Relaxed structures from a DFT study of the gas-phase ligand exchange Ru(EtCp)(dmpd) + Al(CH3)3 → Ru(EtCp)(CH3) + Al(dmpd)(CH3)2; dmpd: 2,4-dimethylpentadienyl

They can include metastable forms and fragments. Learned potentials proposed many of the starting structures.

A free molecule (1 Al, 9 C and 17 H atoms, singlet), relaxed in ωB97X-D3(BJ):
27
pbc="F F F"
Al 0.7 0.936 -0.658
C -1.262 0.793 -0.374
H -1.809 1.223 -1.231
H -1.566 1.394 0.504
C -1.686 -0.64 -0.158
C -3 -1.087 -0.746
H -3.224 -2.14 -0.519
H -2.983 -0.962 -1.842
H -3.822 -0.458 -0.367
C -0.917 -1.482 0.553
H -1.244 -2.505 0.775
C 0.404 -1.049 1.106
C 1.541 -1.212 0.395
H 2.511 -0.895 0.795
H 1.532 -1.735 -0.565
C 0.396 -0.426 2.478
H -0.275 0.448 2.493
H 1.399 -0.116 2.802
H -0.01 -1.152 3.202
C 1.344 0.395 -2.434
H 2.422 0.159 -2.449
H 0.803 -0.486 -2.821
H 1.187 1.21 -3.163
C 1.729 2.234 0.399
H 1.413 2.283 1.455
H 1.605 3.251 -0.015
H 2.811 2.02 0.383

An intermediate (1 Al, 17 C, 29 H and 1 Ru atoms, singlet), relaxed in ωB97X-D3(BJ):
48
pbc="F F F"
Ru -0.436 0.472 -0.284
C 1.795 -2.887 -0.564
H 2.581 -3.478 -0.083
H 1.921 -2.666 -1.627
C 0.722 -2.476 0.128
C 0.53 -2.88 1.57
H -0.382 -3.492 1.674
H 0.4 -1.999 2.216
H 1.381 -3.468 1.944
C -0.403 -1.69 -0.45
H -1.372 -2.132 -0.174
C -0.439 -1.023 -1.72
C 0.684 -0.167 -2.057
H 1.679 -0.609 -1.949
H 0.577 0.387 -2.999
C -1.592 -1.206 -2.675
H -2.539 -1.378 -2.139
H -1.402 -2.093 -3.303
H -1.712 -0.342 -3.345
C -2.553 -0.709 2.784
H -3.562 -0.829 2.361
H -2.603 -1.002 3.844
H -1.881 -1.406 2.263
C -2.055 0.727 2.639
H -2.754 1.416 3.145
H -1.091 0.847 3.161
C -1.892 1.176 1.212
C -2.588 0.691 0.061
H -3.27 -0.159 0.046
C -2.237 1.494 -1.069
H -2.617 1.376 -2.081
C -1.325 2.499 -0.631
H -0.869 3.27 -1.247
C -1.097 2.29 0.756
H -0.428 2.88 1.383
Al 1.844 1.296 -0.69
C 3.633 0.51 -0.928
H 4.357 1.001 -0.253
H 3.684 -0.575 -0.731
H 4.008 0.676 -1.954
C 1.886 3.253 -0.941
H 1.494 3.528 -1.938
H 2.923 3.628 -0.897
H 1.297 3.822 -0.203
C 1.247 0.375 1.161
H 0.643 0.322 2.073
H 1.925 1.237 1.39
H 1.893 -0.511 1.121
